Relaxed structures from a DFT study of P on Si's site next to a vacancy of Zr in ZrSiO4 (I41/amd)

They can include metastable forms, forms that only their symmetry keeps from distorting, and reference structures, such as a clean host or a free molecule. Many lattices were held, and may come from another functional. Learned potentials proposed many of the starting structures, and made any amorphous part.

A supercell with the defect (64 O, 1 P, 15 Si and 15 Zr atoms, charge -3), relaxed in r2SCAN:
95
Lattice="6.6228 6.6228 5.988 -6.6228 -6.6228 5.988 6.6228 -6.6228 -5.988" pbc="T T T"
O 6.623 -6.197 -4.816
Si 6.623 -4.968 -3.748
O 5.396 -4.968 -2.665
O 7.849 -4.968 -2.665
Zr 3.233 -4.968 -2.185
O 3.307 -9.508 -1.816
O 3.316 -7.078 -1.83
O 3.316 -2.857 -1.83
O 9.929 -2.857 -1.83
O 6.622 -2.867 -1.156
Si 3.313 -8.284 -0.75
Zr 6.622 -4.968 -0.775
Si 3.313 -1.651 -0.75
Si 9.932 -1.651 -0.75
O 2.184 -4.968 -0.408
O 4.601 -4.968 -0.277
O 2.116 -8.304 0.335
O 4.543 -8.28 0.309
O 4.543 -1.656 0.309
O 8.702 -1.656 0.309
O 2.116 -1.633 0.335
O 11.129 -1.632 0.335
Zr 0 -8.159 0.678
Si 3.307 -4.968 0.719
Zr 0 -1.777 0.678
Zr 6.622 -1.685 0.763
O 0 -10.362 1.172
O 6.623 -6.192 1.184
O 6.622 -3.743 1.184
O 6.623 0.474 1.192
O 0 -6.307 1.385
O 0 -3.628 1.386
O 3.302 -6.185 1.816
O 3.302 -3.752 1.816
O 3.297 0.421 1.806
O 9.948 0.421 1.806
Zr 3.294 -8.286 2.244
Si 0 -4.968 2.221
Si 6.623 -4.968 2.25
Zr 3.294 -1.65 2.244
Zr 9.951 -1.65 2.244
P 6.623 1.655 2.231
O 5.407 -1.666 2.649
O 7.838 -1.666 2.649
O -1.246 -8.313 2.714
O 1.245 -8.314 2.714
O -1.246 -1.622 2.713
O 1.245 -1.622 2.714
O 5.367 1.655 3.05
O 7.877 1.655 3.05
O -1.217 -4.968 3.348
O 1.217 -4.968 3.348
O 5.385 -4.968 3.29
O 7.86 -4.968 3.29
Si -0.001 -8.282 3.738
Zr -3.306 -4.968 3.73
Zr 3.305 -4.968 3.73
Si 0 -1.653 3.738
Si 6.623 -1.678 3.752
Zr 3.389 1.655 3.803
O -3.317 -7.051 4.172
O 3.316 -7.051 4.172
O 3.316 -2.885 4.172
O 3.306 -0.455 4.158
O 6.623 -2.969 4.737
O -0.001 -7.065 4.829
O -0.001 -2.871 4.829
O 6.623 -0.535 4.85
O 0 -0.446 4.832
O 6.622 3.846 4.849
Zr 0 -4.968 5.197
Si 3.309 -1.661 5.238
Zr 6.622 -4.968 5.268
O 4.438 1.655 5.58
O -4.511 -4.968 5.655
O -2.08 -4.968 5.681
O 2.079 -4.967 5.681
O 4.511 -4.967 5.655
O 2.021 1.656 5.711
O 2.079 -1.657 6.297
O 4.506 -1.681 6.323
Si -3.31 -4.968 6.748
Si 3.309 -4.968 6.748
Si 3.315 1.655 6.707
Zr 0 -1.628 6.751
O 0 -3.786 7.18
O -3.326 -3.734 7.794
O 3.325 -3.734 7.794
O 3.32 0.439 7.804
O 3.32 2.872 7.804
Zr 3.328 -1.663 8.232
O -1.216 -1.646 8.637
O 1.215 -1.646 8.637
Si -0.001 -1.634 9.739
O -0.001 -0.343 10.725

A supercell with the defect (64 O, 1 P, 15 Si and 15 Zr atoms, charge -3), relaxed in HSE06:
95
Lattice="6.6228 6.6228 5.988 -6.6228 -6.6228 5.988 6.6228 -6.6228 -5.988" pbc="T T T"
O 6.623 -6.194 -4.819
Si 6.622 -4.968 -3.749
O 5.399 -4.968 -2.663
O 7.846 -4.968 -2.663
Zr 3.234 -4.968 -2.188
O 3.306 -9.504 -1.819
O 3.316 -7.081 -1.835
O 3.315 -2.855 -1.835
O 9.93 -2.855 -1.835
O 6.622 -2.863 -1.153
Si 3.313 -8.283 -0.75
Zr 6.622 -4.968 -0.78
Si 3.313 -1.652 -0.75
Si 9.932 -1.652 -0.75
O 2.208 -4.968 -0.415
O 4.611 -4.967 -0.278
O 2.119 -8.299 0.34
O 4.54 -8.279 0.313
O 4.54 -1.657 0.313
O 8.705 -1.657 0.313
O 2.119 -1.636 0.34
O 11.126 -1.636 0.34
Zr 0 -8.152 0.682
Si 3.32 -4.968 0.721
Zr 0 -1.784 0.682
Zr 6.622 -1.69 0.764
O 0 -10.365 1.169
O 6.623 -6.19 1.182
O 6.623 -3.745 1.182
O 6.623 0.476 1.185
O 0 -6.307 1.391
O 0 -3.628 1.392
O 3.306 -6.181 1.821
O 3.306 -3.754 1.821
O 3.296 0.423 1.808
O 9.949 0.424 1.808
Zr 3.293 -8.286 2.244
Si 0 -4.968 2.228
Zr 3.293 -1.649 2.244
Zr 9.952 -1.649 2.244
P 6.622 1.655 2.225
Si 6.623 -4.968 2.25
O 5.41 -1.67 2.644
O 7.835 -1.67 2.644
O -1.244 -8.312 2.713
O 1.244 -8.311 2.713
O -1.245 -1.623 2.713
O 1.244 -1.623 2.713
O 5.367 1.654 3.042
O 7.878 1.655 3.043
O 5.387 -4.968 3.292
O 7.858 -4.968 3.292
O -1.215 -4.968 3.356
O 1.215 -4.968 3.356
Si 0 -8.28 3.74
Zr -3.309 -4.968 3.73
Zr 3.308 -4.968 3.73
Si 0 -1.655 3.74
Si 6.622 -1.691 3.749
Zr 3.389 1.655 3.8
O -3.317 -7.054 4.169
O 3.316 -7.054 4.169
O 3.317 -2.882 4.169
O 3.306 -0.458 4.153
O 6.622 -2.979 4.736
O -0.001 -7.067 4.834
O -0.001 -2.868 4.834
O 0 -0.449 4.835
O 6.623 -0.558 4.856
O 6.622 3.867 4.854
Zr 0 -4.967 5.196
Si 3.309 -1.661 5.238
Zr 6.622 -4.968 5.273
O 4.415 1.654 5.574
O -4.508 -4.968 5.65
O -2.083 -4.967 5.676
O 2.082 -4.967 5.676
O 4.507 -4.968 5.651
O 2.012 1.656 5.71
O 2.082 -1.656 6.301
O 4.504 -1.677 6.328
Si -3.309 -4.968 6.747
Si 3.308 -4.967 6.747
Si 3.302 1.655 6.709
Zr 0 -1.622 6.752
O 0 -3.788 7.173
O -3.327 -3.736 7.796
O 3.326 -3.736 7.796
O 3.316 0.442 7.809
O 3.316 2.869 7.809
Zr 3.329 -1.663 8.232
O -1.213 -1.642 8.632
O 1.212 -1.642 8.632
Si -0.001 -1.621 9.737
O -0.001 -0.334 10.725

A supercell with the defect (64 O, 1 P, 15 Si and 15 Zr atoms, charge -3), relaxed in PBEsol:
95
Lattice="6.6228 6.6228 5.988 -6.6228 -6.6228 5.988 6.6228 -6.6228 -5.988" pbc="T T T"
O 6.623 -6.199 -4.827
Si 6.623 -4.968 -3.748
O 5.394 -4.968 -2.655
O 7.852 -4.968 -2.655
Zr 3.242 -4.968 -2.192
O 3.306 -9.51 -1.828
O 3.316 -7.075 -1.841
O 3.316 -2.861 -1.841
O 9.929 -2.861 -1.841
O 6.622 -2.869 -1.145
Si 3.312 -8.284 -0.75
Zr 6.622 -4.968 -0.772
Si 3.312 -1.652 -0.75
Si 9.933 -1.652 -0.75
O 2.178 -4.968 -0.425
O 4.604 -4.968 -0.288
O 2.113 -8.306 0.347
O 4.545 -8.28 0.321
O 4.545 -1.656 0.321
O 8.699 -1.656 0.32
O 2.113 -1.63 0.347
O 11.132 -1.63 0.347
Zr 0 -8.171 0.685
Si 3.303 -4.968 0.715
Zr 0 -1.765 0.685
Zr 6.622 -1.683 0.763
O 0 -10.359 1.162
O 6.623 -6.195 1.173
O 6.623 -3.74 1.173
O 6.623 0.47 1.177
O 0 -6.318 1.386
O 0 -3.617 1.387
O 3.3 -6.187 1.824
O 3.3 -3.749 1.825
O 3.293 0.419 1.817
O 9.951 0.419 1.817
Zr 3.296 -8.284 2.244
Si 0 -4.968 2.223
Si 6.623 -4.968 2.25
Zr 3.296 -1.652 2.244
Zr 9.948 -1.651 2.244
P 6.623 1.655 2.228
O 5.405 -1.664 2.641
O 7.84 -1.664 2.641
O -1.25 -8.32 2.703
O 1.249 -8.32 2.703
O -1.25 -1.615 2.703
O 1.249 -1.616 2.703
O 5.358 1.655 3.051
O 7.887 1.655 3.052
O 5.382 -4.968 3.301
O 7.863 -4.968 3.301
O -1.22 -4.968 3.359
O 1.219 -4.968 3.359
Si 0 -8.283 3.738
Zr -3.305 -4.968 3.729
Zr 3.304 -4.968 3.729
Si -0.001 -1.653 3.738
Si 6.622 -1.675 3.756
Zr 3.38 1.655 3.796
O 3.307 -0.452 4.147
O -3.317 -7.048 4.16
O 3.316 -7.048 4.16
O 3.316 -2.887 4.16
O 6.622 -2.973 4.749
O -0.001 -7.063 4.839
O -0.001 -2.873 4.839
O -0.001 -0.444 4.844
O 6.622 -0.531 4.867
O 6.622 3.842 4.867
Zr 0 -4.968 5.199
Si 3.31 -1.661 5.238
Zr 6.622 -4.968 5.265
O -4.514 -4.968 5.642
O 4.514 -4.967 5.642
O 4.444 1.655 5.563
O -2.078 -4.968 5.67
O 2.078 -4.968 5.67
O 2.018 1.655 5.699
O 2.077 -1.657 6.309
O 4.509 -1.683 6.335
Si -3.311 -4.968 6.747
Si 3.31 -4.968 6.747
Si 3.319 1.655 6.703
Zr 0 -1.63 6.751
O 0 -3.782 7.165
O -3.33 -3.731 7.805
O 3.329 -3.731 7.805
O 3.322 0.436 7.812
O 3.322 2.874 7.812
Zr 3.326 -1.661 8.232
O -1.218 -1.648 8.628
O 1.217 -1.648 8.629
Si -0.001 -1.637 9.744
O -0.001 -0.339 10.737

A supercell with the defect (64 O, 1 P, 15 Si and 15 Zr atoms, charge -3), relaxed in RPBE:
95
Lattice="6.6228 6.6228 5.988 -6.6228 -6.6228 5.988 6.6228 -6.6228 -5.988" pbc="T T T"
O 6.623 -6.204 -4.819
Si 6.622 -4.968 -3.748
O 5.389 -4.968 -2.663
O 7.856 -4.968 -2.662
Zr 3.233 -4.968 -2.182
O 3.309 -9.515 -1.82
O 3.316 -7.072 -1.83
O 3.317 -2.864 -1.83
O 9.929 -2.864 -1.83
O 6.622 -2.873 -1.154
Si 3.314 -8.286 -0.751
Zr 6.622 -4.968 -0.777
Si 3.314 -1.649 -0.751
Si 9.931 -1.649 -0.751
O 2.148 -4.967 -0.413
O 4.594 -4.968 -0.284
O 2.109 -8.308 0.336
O 4.55 -8.281 0.313
O 4.55 -1.654 0.313
O 8.695 -1.654 0.312
O 2.109 -1.628 0.336
O 11.136 -1.627 0.336
Zr 0 -8.16 0.675
Si 3.288 -4.968 0.711
Zr 0 -1.776 0.675
Zr 6.622 -1.684 0.767
O 0 -10.355 1.169
O 6.623 -6.198 1.181
O 6.623 -3.738 1.181
O 6.623 0.466 1.192
O 0 -6.309 1.368
O 0 -3.627 1.369
O 3.295 -6.191 1.812
O 3.295 -3.745 1.813
O 3.297 0.416 1.809
O 9.947 0.416 1.809
Zr 3.295 -8.285 2.243
Si 0 -4.968 2.214
Zr 3.295 -1.65 2.243
Zr 9.95 -1.65 2.243
P 6.622 1.655 2.241
Si 6.623 -4.968 2.25
O -1.252 -8.315 2.71
O 1.251 -8.315 2.71
O 5.401 -1.661 2.652
O 7.844 -1.661 2.652
O -1.252 -1.62 2.71
O 1.251 -1.62 2.71
O 5.363 1.654 3.072
O 7.881 1.655 3.073
O -1.222 -4.968 3.343
O 1.222 -4.968 3.344
O 5.379 -4.968 3.293
O 7.866 -4.968 3.293
Si -0.001 -8.282 3.738
Zr -3.303 -4.968 3.725
Zr 3.303 -4.968 3.725
Si -0.001 -1.654 3.738
Si 6.622 -1.661 3.76
Zr 3.389 1.655 3.806
O -3.315 -7.043 4.168
O 3.314 -7.043 4.168
O 3.314 -2.892 4.168
O 3.306 -0.449 4.158
O 6.622 -2.962 4.746
O -0.001 -7.058 4.831
O -0.001 -2.878 4.83
O -0.001 -0.44 4.834
O 6.622 -0.5 4.853
O 6.622 3.809 4.853
Zr 0 -4.968 5.197
Si 3.308 -1.663 5.237
Zr 6.622 -4.968 5.27
O 4.475 1.655 5.576
O -4.518 -4.967 5.652
O -2.073 -4.968 5.677
O 2.073 -4.968 5.677
O 4.517 -4.967 5.652
O 2.028 1.655 5.704
O 2.072 -1.659 6.3
O 4.513 -1.685 6.324
Si -3.31 -4.968 6.747
Si 3.309 -4.968 6.747
Si 3.334 1.655 6.699
Zr 0 -1.629 6.755
O 0 -3.779 7.181
O -3.326 -3.728 7.797
O 3.324 -3.728 7.798
O 3.327 0.432 7.8
O 3.327 2.878 7.801
Zr 3.327 -1.662 8.231
O -1.222 -1.652 8.64
O 1.221 -1.651 8.64
Si -0.001 -1.652 9.748
O -0.001 -0.35 10.734

A supercell with the defect (120 O, 1 P, 29 Si and 29 Zr atoms, charge -3), relaxed in r2SCAN:
179
Lattice="-9.9342 3.3114 -8.982 3.3114 9.9342 8.982 9.9342 -3.3114 -8.982" pbc="T T T"
O 0.049 0.43 -16.777
Si 0.043 1.652 -15.704
O -1.201 1.652 -14.654
O 1.248 1.657 -14.618
Zr -3.305 1.657 -14.234
O 3.29 -0.462 -13.816
O -0.007 3.752 -13.147
Zr 0.008 1.658 -12.728
O -4.523 1.672 -12.296
O -2.094 1.664 -12.299
O 2.012 1.659 -12.235
O 2.079 4.966 -11.663
Zr 6.625 -1.519 -11.304
Si 3.313 1.661 -11.251
Si -3.307 1.657 -11.223
Zr 0.006 4.976 -11.22
O -0.032 0.434 -10.796
O -6.623 2.867 -10.785
O -0.031 2.885 -10.793
O 6.626 0.314 -10.578
O 3.319 0.446 -10.153
O -3.31 2.875 -10.14
O 3.315 2.874 -10.148
O 3.289 7.064 -10.15
Zr -3.312 4.967 -9.751
Si -0.008 1.658 -9.732
Si 6.623 1.655 -9.743
Zr 3.324 4.964 -9.727
O 5.378 -1.715 -9.264
O 7.881 -1.718 -9.26
O -5.396 4.961 -9.299
O -1.227 4.973 -9.299
O 1.21 4.966 -9.32
O 5.364 5.029 -9.26
O 1.215 1.646 -8.667
O -1.226 1.662 -8.658
O 1.217 8.319 -8.665
O 5.404 1.656 -8.62
Si 6.629 -1.67 -8.243
Zr -3.313 1.625 -8.217
Zr 3.329 1.662 -8.245
Si -6.626 4.961 -8.226
Si 0.003 4.972 -8.226
Zr 3.311 8.278 -8.234
O 3.309 -0.428 -7.819
O -3.311 3.787 -7.797
O 3.282 3.751 -7.797
O -3.312 6.147 -7.797
O 3.262 6.192 -7.795
O 6.635 -0.447 -7.164
O -6.652 3.721 -7.19
O 0.028 3.734 -7.185
O 6.61 3.758 -7.164
O -6.651 6.199 -7.185
O 0.029 6.212 -7.19
O 6.623 6.185 -7.141
Zr 6.623 1.655 -6.762
P -3.312 4.967 -6.752
Zr 0.001 1.669 -6.742
Si 3.268 4.97 -6.722
Zr -0.002 8.275 -6.743
O -4.524 1.645 -6.342
O 2.096 1.64 -6.314
O -2.098 1.652 -6.339
O 4.531 1.653 -6.302
O 8.714 1.657 -6.302
O -4.525 8.281 -6.339
O -2.099 8.289 -6.342
O 2.095 8.296 -6.315
O 4.527 8.26 -6.315
O -4.568 4.964 -5.937
O -2.055 4.969 -5.938
O 8.706 4.923 -5.679
O 4.512 4.971 -5.672
O 2.063 4.966 -5.636
Zr 6.616 4.965 -5.251
Si -3.311 1.635 -5.236
Si 3.31 1.651 -5.237
Si 9.935 1.66 -5.237
Zr -6.53 4.965 -5.171
Zr -0.093 4.968 -5.172
Si -3.312 8.299 -5.236
Si 3.311 8.278 -5.241
O -0.008 0.428 -4.818
O 6.631 0.436 -4.818
O 0.023 2.852 -4.834
O 6.614 2.875 -4.818
O 6.624 7.046 -4.808
O -6.646 7.081 -4.833
O 0.021 7.084 -4.834
O -0.002 9.51 -4.808
O -3.312 9.604 -4.27
O 3.313 0.441 -4.156
O 3.317 2.87 -4.165
O 9.932 2.87 -4.156
O 3.315 7.062 -4.168
O 3.307 9.495 -4.168
O -3.315 2.774 -4.136
O -3.308 7.16 -4.136
Si 6.623 1.655 -3.752
Si 0.004 1.65 -3.746
Zr 3.303 4.964 -3.746
Zr 9.932 4.978 -3.733
Si -6.627 8.284 -3.746
Si 0.005 8.283 -3.744
Si 6.617 8.273 -3.744
O -5.5 4.972 -3.398
O -1.124 4.961 -3.398
O 1.299 4.963 -3.253
O 5.405 4.958 -3.318
O 7.834 4.95 -3.314
O -1.191 1.626 -2.657
O 5.409 1.65 -2.671
O 1.232 1.656 -2.681
O 7.836 1.662 -2.671
O -5.432 8.308 -2.657
O -1.193 8.306 -2.657
O 1.231 8.271 -2.677
O 5.392 8.286 -2.677
O 7.815 8.251 -2.657
Si -0.002 4.961 -2.269
Zr -3.314 8.142 -2.322
Zr 3.305 1.646 -2.238
Si 6.618 4.965 -2.241
Zr 3.311 8.278 -2.241
O 9.932 6.205 -1.854
O -3.31 10.351 -1.854
O 3.342 3.738 -1.811
O 9.934 3.755 -1.803
O 3.343 6.189 -1.814
O -3.315 6.308 -1.596
O -0.004 3.748 -1.166
O 6.621 3.747 -1.158
O -0.008 6.176 -1.172
O 6.603 6.182 -1.166
O 0.019 10.375 -1.166
Si 3.318 4.964 -0.75
Si 9.934 5.01 -0.765
Zr -0.023 8.263 -0.753
Zr 6.646 8.293 -0.753
Si -3.311 11.547 -0.765
Zr -0.013 1.658 -0.745
O 2.101 1.656 -0.338
O -2.067 8.336 -0.282
O 2.091 8.266 -0.326
O 4.532 8.29 -0.326
O 2.095 4.976 0.315
O 4.536 4.96 0.324
O 8.711 4.99 0.311
O -4.529 11.549 0.317
O -2.089 11.566 0.311
O -2.093 4.967 0.362
Zr -0.019 4.96 0.737
Si -3.318 8.292 0.739
Si 3.311 8.278 0.744
Zr 6.623 4.998 0.765
O 0.03 2.871 1.185
O 0.002 7.051 1.163
O 6.602 7.069 1.184
O 0.02 9.487 1.184
O 3.327 7.058 1.814
O 9.933 7.06 1.841
O 3.295 9.498 1.814
Zr 3.31 4.953 2.24
Si 0.001 8.257 2.247
Si 6.621 8.3 2.247
Zr -3.309 11.593 2.239
O 1.215 4.982 2.669
O 1.228 8.229 3.305
O 5.395 8.328 3.305
O 7.851 8.322 3.303
Zr 3.311 8.278 3.736
O 3.319 6.194 4.164
O 0 10.264 4.712
Zr 6.625 8.267 5.249
O 2.097 8.271 5.662
O 4.526 8.286 5.663
Si 3.311 8.278 6.737
O 3.333 9.493 7.814
